Relaxed structures from a DFT study of Bi on As's site at the intrinsic stacking fault on (111) in GaAs (F-43m)

They can include metastable forms, forms that only their symmetry keeps from distorting, and reference structures, such as a clean host or a free molecule. Many lattices were held, and may come from another functional. Learned potentials proposed many of the starting structures, and made any amorphous part.

A periodic cell with the fault and a point defect at one site (95 As, 1 Bi and 96 Ga atoms), relaxed in r2SCAN:
192
Lattice="12.0318 -6.9465 0 0 13.8931 0 0 0 26.2312" pbc="T T T"
Ga 4.159 -0.083 0.044
Ga 2.007 3.644 0.044
Ga 11.886 6.863 0.045
As 6.021 -3.473 2.442
As 10.024 -3.471 2.442
As 8.025 -0.003 2.442
As 6.019 3.476 2.443
As 10.022 3.474 2.443
As 8.019 6.944 2.442
As 0.003 6.952 2.442
As 4.01 6.952 2.442
As 2.006 10.418 2.442
As 4.04 -0.015 2.483
As 2.006 3.507 2.483
As 12.005 6.932 2.484
Ga 12.027 -4.627 3.259
Ga 6.037 -1.168 3.295
Ga 10.031 -1.153 3.261
Ga 4.016 2.319 3.259
Ga 8.023 2.312 3.261
Ga 12.028 2.318 3.261
Ga 2.006 5.813 3.294
Ga 6.013 5.793 3.261
Ga 10.008 5.779 3.294
Ga 4.016 9.265 3.261
Ga 8.021 9.259 3.261
Ga 2.007 12.731 3.259
As 8.023 -4.632 5.717
As 2.005 -1.157 5.716
As 6.027 -1.163 5.741
As 10.029 -1.158 5.717
As -0.001 2.317 5.716
As 4.011 2.317 5.716
As 8.019 2.315 5.717
As 2.006 5.802 5.741
As 6.013 5.789 5.717
As 10.015 5.783 5.741
As 0 9.265 5.717
As 4.011 9.265 5.717
Ga 10.027 -5.788 6.538
Ga 4.011 -2.315 6.537
Ga 8.031 -2.32 6.546
Ga 2.005 1.159 6.532
Ga 6.016 1.159 6.538
Ga 10.027 1.159 6.532
Ga 0 4.633 6.538
Ga 4.011 4.632 6.538
Ga 8.012 4.626 6.546
Ga 2.005 8.116 6.546
Ga 6.016 8.105 6.532
Ga 0 11.579 6.537
As 10.026 -5.787 8.99
As 4.008 -2.315 8.99
As 8.025 -2.318 8.996
As 12.031 -2.316 8.99
As 2.004 1.158 8.987
As 6.014 1.159 8.991
As 10.026 1.158 8.985
As 4.01 4.63 8.991
As 8.016 4.629 8.996
As 2.004 8.11 8.996
As 6.015 8.105 8.985
As 0 11.578 8.99
Ga 6.015 -3.473 9.809
Ga 10.028 -3.474 9.818
Ga 0 0.001 9.811
Ga 4.01 0.001 9.811
Ga 8.021 0.001 9.809
Ga 12.03 0.001 9.809
Ga 2.005 3.473 9.811
Ga 6.013 3.473 9.818
Ga 10.026 3.473 9.809
Ga 4.011 6.947 9.809
Ga 8.02 6.948 9.809
Ga 2.005 10.423 9.817
As 10.026 -3.474 12.281
As -0.001 0 12.277
As 4.009 0 12.277
As 8.02 0.001 12.274
As 12.029 -0.001 12.274
As 2.004 3.472 12.277
As 6.015 3.473 12.282
As 10.026 3.472 12.274
As 4.011 6.946 12.274
As 8.02 6.948 12.274
As 2.004 10.42 12.281
As 6.013 10.419 12.274
Ga 4.01 -2.316 13.101
Ga 8.017 -2.314 13.096
Ga 2.004 1.157 13.104
Ga 6.015 1.156 13.101
Ga 10.025 1.157 13.102
Ga -0.001 4.632 13.101
Ga 4.008 4.632 13.101
Ga 8.022 4.632 13.097
Ga 12.029 4.631 13.101
Ga 2.004 8.101 13.096
Ga 6.014 8.104 13.101
Ga 10.025 8.103 13.101
As 10.026 -5.788 15.565
As 4.01 -2.316 15.565
As 8.014 -2.312 15.56
As 2.005 1.158 15.569
As 6.017 1.158 15.565
As 10.027 1.158 15.568
As -0.001 4.631 15.566
As 4.011 4.632 15.565
As 8.028 4.635 15.56
As 2.005 8.097 15.56
As 6.016 8.104 15.567
As 0 11.577 15.565
Ga 6.015 -3.473 16.386
Ga 10.019 -3.469 16.372
Ga 4.012 -0.001 16.385
Ga 8.021 0.001 16.386
Ga 2.006 3.475 16.385
Ga 6.024 3.478 16.372
Ga 10.028 3.473 16.386
Ga 0 6.946 16.387
Ga 4.011 6.946 16.386
Ga 8.022 6.948 16.386
Ga 12.03 6.946 16.385
Ga 2.006 10.411 16.372
As 6.014 -3.473 18.841
As 10.011 -3.464 18.82
As 0 0 18.837
As 4.011 0 18.837
As 8.021 0.002 18.841
As 2.005 3.473 18.837
As 6.032 3.482 18.82
As 10.029 3.473 18.841
As -0.001 6.945 18.841
As 4.012 6.945 18.841
As 8.023 6.948 18.841
As 2.006 10.402 18.82
Ga 12.011 -4.619 19.628
Ga 4.032 2.328 19.627
Ga 2.006 12.712 19.628
Ga 8.02 -4.629 19.658
Ga 6.016 -1.157 19.657
Ga 10.025 -1.157 19.657
Ga 8.023 2.317 19.657
Ga 2.006 5.788 19.657
Ga 6.019 5.79 19.657
Ga 10.028 5.789 19.657
Ga 0.001 9.26 19.658
Ga 4.011 9.26 19.658
As 8.023 -4.631 22.115
As 12.007 -4.616 22.072
As 6.02 -1.16 22.115
As 10.028 -1.158 22.114
As 4.037 2.331 22.073
As 8.021 2.316 22.114
As 2.006 5.794 22.115
As 6.016 5.789 22.114
As 10.023 5.787 22.115
As 0.001 9.263 22.115
As 4.011 9.263 22.115
As 2.006 12.706 22.073
Ga 2.006 1.158 22.753
Ga 4.017 -2.313 22.934
Ga 8.025 -2.317 22.938
Ga 6.018 1.153 22.934
Ga 10.028 1.158 22.931
Ga 0.005 4.636 22.934
Ga 4.008 4.636 22.934
Ga 8.019 4.629 22.938
Ga 12.027 4.633 22.935
Ga 2.006 8.109 22.938
Ga 6.017 8.105 22.932
Ga 10.026 8.099 22.934
As 8.027 -2.318 25.395
As 12.01 -2.272 25.395
Bi 2.006 1.159 25.393
As 6.066 1.157 25.395
As 10.027 1.158 25.388
As 8.017 4.629 25.395
As 12.006 4.591 25.396
As 4.035 4.676 25.395
As 2.006 8.112 25.395
As 6.017 8.105 25.388
As 9.979 8.103 25.395
As 4.038 11.538 25.395
Ga 10.029 -3.473 26.219
Ga 8.051 -0.007 26.215
Ga 12.025 0.03 26.215
Ga 6.015 3.473 26.22
Ga 10.006 3.453 26.215
Ga 7.993 6.94 26.215
Ga 4.02 6.977 26.215
Ga 2.007 10.423 26.219
Ga 6.038 10.4 26.215
